Relaxed surfaces of Cu2HgSiTe4 (Pnma)

Miller indices refer to the conventional cell with roughly a = 14.7 Å, b = 8.6 Å, c = 7.0 Å. A slab's termination, or an adsorbate's site, needn't be the most stable one. Unless it was free, the lattice is the bulk crystal's, which may come from another functional.

A (210) slab (16 Cu, 8 Hg, 8 Si and 32 Te atoms), relaxed in r2SCAN+rVV10:
64
Lattice="7.0181 0 0 0 22.5999 0 0 0 25.0235" pbc="T T F"
Te 5.568 10.038 7.497
Te 4.959 21.338 7.497
Hg 0.27 0.108 7.656
Hg 3.239 11.408 7.656
Te 2.162 2.01 7.87
Te 1.347 13.31 7.87
Cu 4.359 0.927 8.578
Cu 6.168 12.227 8.578
Te 5.467 6.333 8.844
Te 5.06 17.633 8.844
Te 2.073 8.876 9.157
Te 1.436 20.176 9.157
Cu 0.828 6.728 9.446
Si 4.599 8.596 9.407
Cu 2.681 18.028 9.446
Si 5.928 19.896 9.407
Te 5.588 2.553 10.047
Te 4.939 13.853 10.047
Si 1.129 2.574 10.142
Si 2.38 13.874 10.142
Te 2.125 4.873 10.503
Te 1.384 16.173 10.503
Cu 4.691 4.826 10.748
Cu 5.836 16.126 10.748
Cu 1.113 9.704 11.355
Cu 2.397 21.004 11.355
Te 5.597 9.369 11.63
Te 4.931 20.669 11.63
Te 1.836 0.882 11.917
Te 1.673 12.182 11.917
Hg 6.043 0.568 12.183
Hg 4.484 11.868 12.183
Hg 0.975 5.959 12.84
Hg 2.534 17.259 12.84
Te 5.182 5.645 13.106
Te 5.345 16.945 13.106
Te 2.088 8.458 13.394
Te 1.421 19.758 13.394
Cu 4.622 8.123 13.669
Cu 5.906 19.423 13.669
Cu 2.327 1.701 14.275
Cu 1.182 13.001 14.275
Te 4.893 1.654 14.521
Te 5.634 12.954 14.521
Si 5.889 3.953 14.882
Si 4.638 15.253 14.882
Te 1.43 3.973 14.976
Te 2.079 15.273 14.976
Si 1.09 9.231 15.617
Cu 4.337 11.099 15.578
Si 2.419 20.531 15.617
Cu 6.19 22.399 15.578
Te 5.582 8.951 15.867
Te 4.946 20.251 15.867
Te 1.551 0.194 16.18
Te 1.958 11.494 16.18
Cu 2.659 5.6 16.446
Cu 0.85 16.9 16.446
Te 4.856 4.516 17.153
Te 5.671 15.816 17.153
Hg 6.748 6.419 17.367
Hg 3.779 17.719 17.367
Te 2.059 7.789 17.526
Te 1.45 19.089 17.526

A (100) slab (8 Cu, 4 Hg, 4 Si and 16 Te atoms), relaxed in r2SCAN+rVV10:
32
Lattice="7.0181 0 0 0 8.5879 0 0 0 26.9597" pbc="T T F"
Te 2.016 0.198 7.059
Te 2.016 4.096 7.059
Cu 4.213 0.056 8.244
Cu 4.213 4.238 8.244
Hg 1.008 6.441 8.205
Si 1.128 2.147 8.41
Te 5.576 2.147 8.389
Te 5.199 6.441 8.863
Te 1.922 2.147 10.852
Te 1.566 6.441 11.099
Hg 6.13 2.147 11.286
Si 6.05 6.441 11.264
Cu 2.518 4.319 12.086
Cu 2.518 8.563 12.086
Te 5.052 4.454 12.499
Te 5.052 8.427 12.499
Te 1.543 0.161 14.461
Te 1.543 4.133 14.461
Cu 6.027 0.025 14.874
Cu 6.027 4.269 14.874
Si 2.541 2.147 15.695
Hg 2.621 6.441 15.673
Te 5.075 2.147 15.861
Te 5.431 6.441 16.107
Te 1.69 2.147 18.097
Si 4.637 6.441 18.55
Te 2.067 6.441 18.571
Cu 0.704 4.35 18.716
Cu 0.704 8.532 18.716
Hg 4.517 2.147 18.754
Te 5.525 4.492 19.9
Te 5.525 8.39 19.9

A (101) slab (16 Cu, 8 Hg, 8 Si and 32 Te atoms), relaxed in r2SCAN+rVV10 with the first 24 atoms held:
64
Lattice="8.5879 0 0 0 16.2788 0 0 0 26.9374" pbc="T T F"
Te 0.174 16.001 11.005
Te 4.12 16.001 11.005
Cu 0.024 8.053 11.499
Cu 4.27 8.053 11.499
Te 6.441 9.426 11.546
Hg 2.147 12.191 11.804
Si 6.441 11.967 11.879
Te 6.441 3.578 12.193
Te 2.147 3.15 12.437
Te 4.468 12.694 13.314
Te 8.414 12.694 13.314
Cu 4.318 4.05 13.475
Cu 8.564 4.05 13.475
Cu 0.024 15.255 13.462
Cu 4.27 15.255 13.462
Te 0.174 6.611 13.623
Te 4.12 6.611 13.623
Te 6.441 16.154 14.501
Te 2.147 15.727 14.745
Hg 6.441 7.113 15.134
Si 2.147 7.338 15.059
Te 2.147 9.878 15.391
Cu 4.318 11.251 15.438
Cu 8.564 11.251 15.438
Te 3.853 9.672 7.021
Te 0.028 9.624 7.204
Te 2.151 2.61 8.192
Te 6.439 2.906 8.239
Hg 6.044 10.538 8.347
Si 2.025 10.364 8.547
Te 1.861 12.925 8.758
Cu 0.03 1.833 9.29
Cu 4.269 1.825 9.294
Cu 7.711 8.838 9.418
Te 8.464 6.271 9.464
Te 4.554 6.424 9.471
Te 6.319 13.068 9.585
Cu 3.884 13.718 9.922
Si 6.447 4.828 9.959
Hg 2.325 5.003 10.318
Si 2.142 1.427 10.552
Cu 0.125 13.378 10.572
Hg 6.449 1.194 10.774
Te 2.151 9.41 10.96
Te 6.439 9.905 15.821
Te 4.424 3.209 15.89
Te 8.465 3.203 15.895
Si 6.444 1.695 16.293
Hg 2.16 1.749 16.699
Hg 6.598 14.449 16.837
Si 2.11 14.425 16.944
Cu 4.44 5.419 17.037
Cu 8.438 5.413 17.041
Te 2.145 6.362 17.355
Te 0.158 12.867 17.384
Te 4.072 12.921 17.435
Te 6.44 6.45 18.024
Cu 4.536 15.482 18.051
Si 6.454 9.047 18.281
Hg 2.157 9.322 18.287
Te 6.522 0.719 18.556
Te 2.19 16.186 18.766
Te 4.519 9.709 19.666
Te 8.39 9.669 19.685

A (012) slab (32 Cu, 16 Hg, 16 Si and 64 Te atoms), relaxed in r2SCAN+rVV10:
128
Lattice="14.6883 0 0 0 18.5544 0 0 0 28.5058" pbc="T T F"
Te 8.948 0.201 7.31
Te 4.654 16.091 7.362
Te 12.032 16.541 7.618
Hg 6.318 18.133 7.972
Te 8.335 14.576 8.137
Te 0.968 14.491 8.42
Cu 2.558 16.351 8.74
Cu 9.705 16.669 8.778
Te 4.669 12.533 8.882
Te 2.748 2.866 8.994
Te 13.322 5.439 8.956
Si 13.301 14.96 8.981
Si 5.932 14.683 9.071
Te 1.623 10.364 9.455
Si 8.944 1.243 9.602
Te 10.007 3.475 9.574
Cu 9.59 12.986 9.558
Te 12.094 12.853 9.678
Cu 12.508 3.149 9.769
Hg 1.311 5.016 9.828
Cu 2.274 12.782 9.859
Te 13.741 0.991 10.018
Hg 13.765 10.452 10.145
Cu 12.33 16.956 10.126
Te 6.424 1.355 10.195
Cu 4.807 3.259 10.378
Te 8.637 10.836 10.525
Si 1.461 1.487 10.724
Te 4.704 8.272 10.673
Te 2.802 17.881 10.698
Hg 5.637 10.907 10.939
Hg 8.951 15.424 11.029
Cu 9.521 8.577 11.138
Te 10.147 18.128 11.143
Si 13.312 6.442 11.258
Te 12.017 8.645 11.389
Te 6.085 15.711 11.418
Cu 2.412 9.096 11.492
Cu 5.231 18.096 11.552
Te 8.348 6.487 11.725
Te 1.07 6.87 11.905
Cu 9.795 4.26 11.988
Te 13.349 15.833 12.149
Cu 12.332 13.5 12.175
Te 2.64 13.552 12.31
Te 4.663 4.76 12.368
Si 5.93 6.987 12.441
Hg 13.106 2.341 12.491
Hg 1.593 16.126 12.544
Te 12.085 4.95 12.916
Si 8.656 11.673 12.906
Te 1.33 2.573 13.036
Cu 2.213 4.94 13.14
Te 9.975 13.85 13.11
Cu 5.01 14.17 13.11
Te 13.663 11.772 13.493
Te 6.207 11.95 13.54
Cu 9.703 0.409 13.59
Te 8.677 2.724 13.658
Cu 12.299 9.571 13.769
Te 4.752 0.372 13.94
Te 2.642 9.913 13.936
Si 1.439 12.129 14.065
Hg 5.797 2.973 14.222
Hg 8.892 7.632 14.283
Si 13.249 17.03 14.441
Te 12.046 0.692 14.57
Te 9.936 10.232 14.565
Cu 2.389 1.033 14.737
Te 6.012 7.881 14.848
Cu 4.985 10.196 14.916
Te 8.482 17.208 14.966
Te 1.026 17.387 15.013
Cu 12.475 5.664 15.366
Cu 9.679 14.989 15.396
Te 4.714 15.309 15.396
Te 13.358 8.032 15.47
Te 2.603 5.654 15.59
Si 6.032 17.485 15.6
Hg 1.582 8.264 16.015
Hg 13.096 13.033 15.962
Si 8.759 3.617 16.065
Te 10.025 5.844 16.138
Te 12.048 15.607 16.196
Cu 2.356 15.658 16.33
Te 1.339 13.325 16.356
Cu 4.893 6.345 16.517
Te 13.619 3.735 16.601
Te 6.34 4.117 16.781
Cu 12.276 1.508 17.014
Cu 9.458 11.063 16.954
Te 2.671 1.959 17.117
Te 8.603 13.448 17.088
Si 1.377 4.162 17.248
Cu 5.167 2.028 17.368
Te 4.541 11.031 17.363
Hg 5.738 13.734 17.477
Hg 9.052 18.252 17.566
Te 9.984 2.333 17.833
Si 13.227 9.118 17.782
Te 11.886 11.277 17.808
Te 6.052 18.323 17.981
Cu 9.881 7.346 18.128
Te 8.265 9.249 18.31
Hg 0.923 0.152 18.361
Cu 2.358 12.203 18.38
Te 0.947 9.613 18.488
Cu 12.414 16.377 18.647
Hg 13.377 5.588 18.678
Cu 2.18 7.456 18.737
Te 2.594 16.306 18.828
Te 4.682 7.129 18.932
Si 5.744 9.361 18.904
Cu 5.098 16.172 18.947
Te 13.066 0.24 19.051
Si 8.757 14.475 19.435
Te 1.366 5.165 19.549
Te 11.94 7.738 19.512
Si 1.388 14.199 19.524
Te 10.019 16.626 19.624
Cu 4.984 12.49 19.728
Cu 12.13 12.807 19.766
Te 13.72 14.668 20.086
Te 6.353 14.582 20.369
Hg 8.37 11.026 20.533
Te 2.657 12.618 20.888
Te 10.035 13.068 21.143
Te 5.741 10.403 21.195

A (012) slab (32 Cu, 16 Hg, 16 Si and 64 Te atoms), relaxed in r2SCAN+rVV10:
128
Lattice="14.6883 0 0 0 18.5544 0 0 0 27.4704" pbc="T T F"
Te 13.515 1.317 7.265
Te 2.522 17.822 7.556
Te 4.622 8.33 7.718
Te 8.605 10.839 7.677
Te 9.899 0.167 8.003
Te 11.957 8.758 7.963
Te 5.819 15.468 8.107
Si 1.045 1.076 8.258
Cu 12.219 17.9 8.288
Te 8.238 6.573 8.364
Hg 8.107 16.785 8.355
Te 0.881 6.563 8.538
Cu 9.524 8.72 8.856
Hg 6.059 10.333 8.926
Te 4.625 4.583 9.027
Cu 2.476 8.371 9.05
Cu 4.514 17.37 9.064
Si 13.25 7.122 9.245
Si 5.851 6.768 9.294
Te 13.429 15.958 9.302
Te 2.803 13.468 9.371
Hg 1.699 16.002 9.703
Hg 13.183 2.477 9.924
Cu 9.437 5.009 9.853
Si 8.898 11.875 9.936
Te 10.006 14.107 9.889
Cu 2.293 5.034 10.042
Te 11.976 5.044 9.95
Cu 12.468 13.71 10.057
Te 1.398 2.546 10.232
Cu 5.098 14.323 10.239
Te 13.781 11.632 10.399
Cu 9.791 0.375 10.541
Cu 12.456 9.115 10.459
Te 8.813 2.773 10.854
Te 6.573 12.251 10.941
Te 4.747 0.362 11.037
Hg 5.896 3.034 10.959
Te 2.757 9.955 10.98
Si 1.502 12.181 11.105
Hg 8.931 7.56 11.214
Te 10.165 10.188 11.43
Si 13.406 17.012 11.602
Te 12.064 0.639 11.742
Te 6.051 7.763 11.657
Cu 5.246 10.178 11.695
Cu 2.389 0.919 11.896
Te 8.466 17.234 12.025
Te 1.185 17.248 12.22
Cu 9.763 14.971 12.295
Cu 12.329 5.59 12.44
Te 13.422 7.89 12.445
Te 2.619 5.611 12.542
Te 4.757 15.26 12.612
Si 6 17.465 12.712
Hg 1.662 8.24 12.894
Hg 13.164 12.997 12.86
Si 8.696 3.732 13.193
Te 9.955 5.945 13.29
Te 12.098 15.59 13.264
Cu 4.96 6.293 13.399
Te 1.386 13.14 13.479
Te 6.204 4.052 13.621
Cu 2.406 15.472 13.609
Te 13.548 3.905 13.849
Cu 9.75 11.04 13.862
Te 8.73 13.371 13.991
Cu 12.304 1.664 14.072
Te 2.611 2.012 14.18
Te 4.754 10.922 14.206
Si 1.352 4.225 14.277
Hg 5.82 13.514 14.611
Hg 9.006 18.271 14.576
Si 13.344 9.047 14.759
Te 9.963 2.346 14.928
Te 12.101 11.251 14.858
Te 6.078 0.066 15.026
Cu 4.985 2.366 15.031
Cu 2.419 11.54 15.175
Te 8.529 9.263 15.251
Te 1.122 9.277 15.445
Cu 9.733 7.038 15.574
Te 4.72 7.318 15.728
Te 13.395 0.194 15.813
Cu 12.59 16.334 15.776
Si 6.062 9.499 15.868
Te 2.82 16.323 16.04
Hg 1.587 0.397 16.256
Te 12.091 7.594 16.433
Si 8.846 14.33 16.365
Hg 13.24 4.922 16.511
Te 13.917 14.26 16.529
Te 10.101 16.556 16.49
Te 1.468 5.183 16.617
Cu 2.447 7.582 16.93
Cu 5.112 17.396 17.011
Te 6.437 14.879 17.072
Te 8.742 5.41 17.238
Cu 12.442 12.188 17.231
Cu 9.637 2.923 17.429
Cu 5.124 12.801 17.413
Te 4.632 2.913 17.52
Hg 5.839 5.48 17.546
Si 1.554 14.636 17.535
Cu 2.093 2.948 17.617
Te 2.662 12.404 17.582
Hg 9.044 10.509 17.768
Te 10.147 13.044 18.1
Si 5.906 0.835 18.225
Si 13.195 1.188 18.176
Te 6.085 10.554 18.169
Te 11.969 3.373 18.444
Cu 11.859 9.141 18.406
Cu 9.821 18.14 18.42
Hg 13.403 16.178 18.544
Cu 2.18 17.791 18.614
Te 8.225 1.394 18.933
Te 0.894 1.384 19.107
Hg 0.763 9.726 19.116
Si 8.389 6.881 19.213
Cu 4.875 8.612 19.183
Te 13.163 11.043 19.364
Te 2.555 7.789 19.468
Te 4.612 17.753 19.508
Te 1.26 15.672 19.794
Te 11.966 18.181 19.752
Te 9.866 8.689 19.914
Te 6.171 6.64 20.206

A (101) slab (16 Cu, 8 Hg, 8 Si and 32 Te atoms), relaxed in r2SCAN+rVV10 with the first 22 atoms held:
64
Lattice="8.5879 0 0 0 16.2788 0 0 0 26.9374" pbc="T T F"
Cu 0.024 5.028 11.499
Cu 4.27 5.028 11.499
Te 6.441 6.401 11.546
Hg 2.147 9.166 11.804
Si 6.441 8.941 11.879
Te 6.441 0.552 12.193
Te 2.147 0.125 12.437
Te 4.468 9.668 13.314
Te 8.414 9.668 13.314
Cu 4.318 1.024 13.475
Cu 8.564 1.024 13.475
Cu 0.024 12.229 13.462
Cu 4.27 12.229 13.462
Te 0.174 3.585 13.623
Te 4.12 3.585 13.623
Te 6.441 13.128 14.501
Te 2.147 12.701 14.745
Hg 6.441 4.088 15.134
Si 2.147 4.312 15.059
Te 2.147 6.852 15.391
Cu 4.318 8.225 15.438
Cu 8.564 8.225 15.438
Te 0.192 6.521 7.237
Te 4.102 6.521 7.237
Te 2.147 15.844 8.214
Te 6.441 16.129 8.271
Si 2.147 7.157 8.612
Hg 6.441 6.885 8.675
Te 2.147 9.747 8.735
Cu 0.015 15.063 9.316
Cu 4.279 15.063 9.316
Te 4.496 3.339 9.52
Te 8.386 3.339 9.52
Te 6.441 9.908 9.576
Si 6.441 1.799 9.964
Cu 0.241 10.551 10.068
Cu 4.053 10.551 10.068
Hg 2.147 2.012 10.242
Si 2.147 14.692 10.559
Hg 6.441 14.371 10.83
Te 0.241 12.929 10.977
Te 4.053 12.929 10.977
Te 2.147 6.363 11.076
Te 6.441 6.89 15.861
Te 4.535 0.324 15.961
Te 8.347 0.324 15.961
Hg 2.147 15.161 16.107
Si 6.441 14.84 16.379
Hg 6.441 11.241 16.695
Cu 4.535 2.702 16.869
Cu 8.347 2.702 16.869
Si 2.147 11.455 16.974
Te 2.147 3.345 17.362
Te 0.202 9.914 17.417
Te 4.092 9.914 17.417
Cu 4.309 14.469 17.622
Cu 8.573 14.469 17.622
Te 6.441 3.506 18.202
Si 6.441 6.096 18.326
Hg 2.147 6.368 18.262
Te 2.147 13.403 18.666
Te 6.441 13.688 18.723
Te 4.486 6.732 19.701
Te 8.396 6.732 19.701

A (310) slab (24 Cu, 12 Hg, 12 Si and 48 Te atoms), relaxed in r2SCAN+rVV10:
96
Lattice="7.0181 0 0 0 29.6567 0 0 0 27.6268" pbc="T T F"
Te 2.245 1.554 7.273
Hg 0.352 29.3 7.412
Te 5.034 27.928 7.472
Te 5.611 6.513 7.798
Te 2.312 8.853 7.763
Cu 4.453 0.624 8.137
Cu 0.975 6.852 8.397
Si 4.458 8.39 8.912
Te 1.546 12.915 9.156
Te 5.674 2.514 9.253
Te 2.235 4.872 9.276
Si 1.21 2.562 9.381
Te 1.46 27.156 9.432
Cu 4.771 4.84 9.545
Cu 1.342 10.413 9.518
Te 1.331 20.018 9.524
Te 5.059 24.603 9.608
Te 5.803 10.319 9.679
Si 5.943 26.934 9.674
Te 5.537 16.774 9.841
Hg 3.073 17.977 9.823
Hg 3.986 12.562 10.135
Cu 2.674 25.079 10.116
Cu 6.137 19.144 10.428
Hg 1.097 6.448 11.355
Cu 4.715 8.682 11.381
Cu 2.393 28.47 11.399
Te 1.886 1.358 11.515
Te 4.921 21.052 11.514
Te 1.374 23.407 11.451
Te 2.108 9.06 11.594
Cu 1.142 13.57 11.579
Si 2.364 21.077 11.606
Te 5.295 6.131 11.698
Cu 5.834 23.416 11.728
Te 4.943 28.186 11.665
Hg 6.076 1.092 11.834
Te 2.075 15.996 11.871
Si 4.607 15.9 12.066
Te 5.619 13.586 12.163
Hg 2.522 24.898 13.543
Cu 2.437 2.787 13.608
Te 5.521 9.795 13.649
Te 1.412 27.477 13.563
Si 1.071 9.95 13.732
Te 2.028 12.313 13.68
Cu 1.136 17.352 13.782
Te 1.685 19.874 13.757
Cu 5.882 27.226 13.845
Te 4.99 2.608 13.947
Si 5.947 4.971 13.895
Te 5.333 24.704 13.87
Te 1.497 5.126 13.977
Cu 4.581 12.134 14.019
Te 5.606 17.101 14.064
Hg 4.496 19.68 14.084
Te 1.399 1.335 15.464
Si 2.411 28.678 15.561
Hg 0.942 13.829 15.793
Te 4.943 28.582 15.756
Te 1.723 8.791 15.929
Cu 1.184 21.162 15.899
Cu 5.876 1.351 16.047
Te 4.91 5.861 16.033
Te 2.075 16.392 15.962
Si 4.654 23.501 16.02
Te 5.132 13.563 16.112
Te 2.097 23.526 16.113
Cu 2.303 6.239 16.246
Cu 4.625 16.108 16.228
Te 5.645 21.171 16.176
Hg 5.921 8.474 16.271
Cu 0.881 25.434 17.199
Hg 3.032 2.36 17.491
Cu 4.344 19.499 17.511
Hg 3.945 26.601 17.804
Te 1.482 27.804 17.786
Te 1.215 4.602 17.948
Si 1.075 17.644 17.953
Te 1.959 19.975 18.019
Cu 5.676 4.508 18.109
Cu 2.247 10.081 18.082
Te 5.687 24.56 18.103
Si 5.808 12.359 18.246
Te 5.558 17.422 18.195
Te 4.783 10.049 18.351
Te 1.344 12.407 18.374
Te 5.473 2.006 18.471
Si 2.56 6.532 18.715
Cu 6.043 8.069 19.23
Cu 2.565 14.298 19.49
Te 1.407 8.409 19.829
Te 4.706 6.068 19.864
Hg 6.666 15.278 20.215
Te 1.984 16.65 20.155
Te 4.773 13.368 20.354

A (310) slab (40 Cu, 20 Hg, 20 Si and 80 Te atoms), relaxed in r2SCAN+rVV10:
160
Lattice="7.0181 0 0 0 29.6567 0 0 0 36.1337" pbc="T T F"
Te 2.23 1.519 7.34
Hg 0.334 29.271 7.477
Te 5.019 27.901 7.57
Te 2.308 8.79 7.724
Te 5.604 6.435 7.833
Cu 4.436 0.599 8.221
Cu 0.964 6.816 8.42
Si 4.451 8.348 8.886
Te 1.557 12.872 9.021
Te 2.229 4.826 9.28
Te 5.662 2.469 9.364
Si 1.202 2.523 9.455
Cu 1.342 10.38 9.464
Te 1.341 20.105 9.494
Te 1.466 27.139 9.501
Cu 4.758 4.798 9.612
Te 5.8 10.29 9.614
Te 5.542 16.836 9.726
Hg 3.095 18.067 9.731
Te 5.078 24.582 9.68
Si 5.954 26.913 9.764
Hg 3.99 12.564 10.034
Cu 2.695 25.073 10.168
Cu 6.153 19.189 10.382
Hg 1.055 6.433 11.327
Cu 4.711 8.683 11.345
Cu 1.143 13.606 11.415
Te 2.105 9.042 11.548
Te 1.382 23.43 11.51
Cu 2.424 28.393 11.488
Te 1.888 1.27 11.564
Te 4.935 21.046 11.561
Si 2.375 21.102 11.607
Te 5.257 6.125 11.747
Te 2.067 16.034 11.731
Cu 5.841 23.407 11.807
Te 4.967 28.141 11.775
Hg 6.086 1.058 11.946
Si 4.598 15.932 11.934
Te 5.628 13.624 12.038
Te 2.051 12.382 13.522
Te 5.551 9.839 13.574
Hg 2.566 24.942 13.574
Cu 2.43 2.63 13.672
Si 1.102 10.026 13.657
Cu 1.116 17.332 13.676
Te 1.647 19.855 13.712
Te 1.43 27.501 13.697
Te 1.494 4.979 13.854
Si 5.966 4.964 13.932
Cu 4.592 12.165 13.894
Te 4.983 2.607 14.035
Te 5.587 17.095 13.958
Te 5.353 24.658 13.979
Cu 5.909 27.169 13.954
Hg 4.453 19.668 14.118
Te 1.456 1.292 15.647
Hg 0.92 13.827 15.646
Cu 2.414 6.324 15.789
Te 1.828 8.833 15.8
Si 2.42 28.595 15.776
Te 4.967 28.563 15.841
Te 2.085 16.375 15.854
Cu 1.102 21.156 15.85
Cu 5.925 1.245 16.013
Te 4.956 5.974 16.038
Te 5.146 13.496 16.052
Cu 4.629 16.009 16.078
Te 2.044 23.489 16.064
Si 4.588 23.462 16.114
Hg 6.048 8.553 16.183
Te 5.578 21.12 16.237
Hg 2.591 2.718 17.789
Te 2.067 19.818 17.819
Te 1.452 5.288 17.94
Si 1.088 17.473 17.924
Cu 1.085 24.88 17.939
Te 1.637 27.388 17.904
Cu 2.41 10.102 17.955
Te 5.56 17.409 17.968
Te 5.381 2.455 18.23
Cu 5.933 4.963 18.195
Te 1.458 12.433 18.166
Si 5.93 12.369 18.209
Cu 4.609 19.741 18.178
Te 5.566 24.554 18.194
Te 4.951 10.024 18.315
Hg 4.427 27.125 18.344
Te 1.44 8.723 19.897
Si 2.43 6.381 20.02
Hg 0.97 21.289 19.951
Te 4.975 6.354 20.069
Cu 2.389 13.833 20.056
Te 1.873 16.347 20.082
Te 2.063 23.869 20.096
Cu 1.093 28.598 20.121
Te 2.051 1.279 20.293
Cu 5.916 8.687 20.283
Te 4.933 13.467 20.279
Te 5.19 21.01 20.334
Cu 4.604 23.518 20.345
Si 4.599 1.247 20.358
Hg 6.098 16.016 20.487
Te 5.562 28.55 20.487
Hg 2.565 10.174 22.016
Te 2.035 27.236 22.099
Cu 1.11 2.674 22.18
Te 1.665 5.185 22.154
Te 1.431 12.748 22.176
Cu 2.426 17.677 22.24
Si 1.052 24.879 22.201
Te 5.524 24.864 22.28
Te 5.588 2.341 22.437
Te 5.371 9.987 22.421
Cu 5.902 12.51 22.458
Si 5.916 19.816 22.476
Cu 4.588 27.213 22.461
Hg 4.452 4.901 22.56
Te 4.967 17.46 22.612
Te 1.467 20.004 22.559
Te 1.39 16.219 24.096
Si 2.42 13.91 24.2
Hg 0.933 28.784 24.187
Cu 1.177 6.435 24.327
Te 2.052 1.702 24.359
Te 4.951 13.809 24.402
Te 1.762 23.718 24.387
Si 4.643 8.74 24.527
Cu 4.594 1.449 24.646
Te 5.636 6.413 24.623
Te 2.083 8.796 24.573
Te 4.913 20.801 24.586
Te 5.13 28.573 24.57
Cu 5.875 16.237 24.718
Cu 2.307 21.159 24.789
Hg 5.963 23.41 24.806
Cu 0.865 10.653 25.752
Cu 4.323 4.769 25.965
Hg 3.028 17.278 26.1
Si 1.064 2.93 26.369
Hg 3.923 11.775 26.402
Te 1.476 13.006 26.408
Te 1.94 5.261 26.454
Te 1.219 19.552 26.519
Cu 2.261 25.044 26.521
Te 5.552 2.704 26.633
Te 5.677 9.738 26.64
Cu 5.676 19.463 26.67
Si 5.816 27.319 26.679
Te 1.356 27.374 26.77
Te 4.789 25.016 26.854
Te 5.461 16.971 27.113
Si 2.567 21.495 27.248
Cu 6.054 23.027 27.713
Cu 2.582 29.244 27.913
Te 1.414 23.407 28.3
Te 4.71 21.052 28.41
Te 1.999 1.941 28.563
Hg 6.684 0.571 28.657
Te 4.788 28.324 28.794
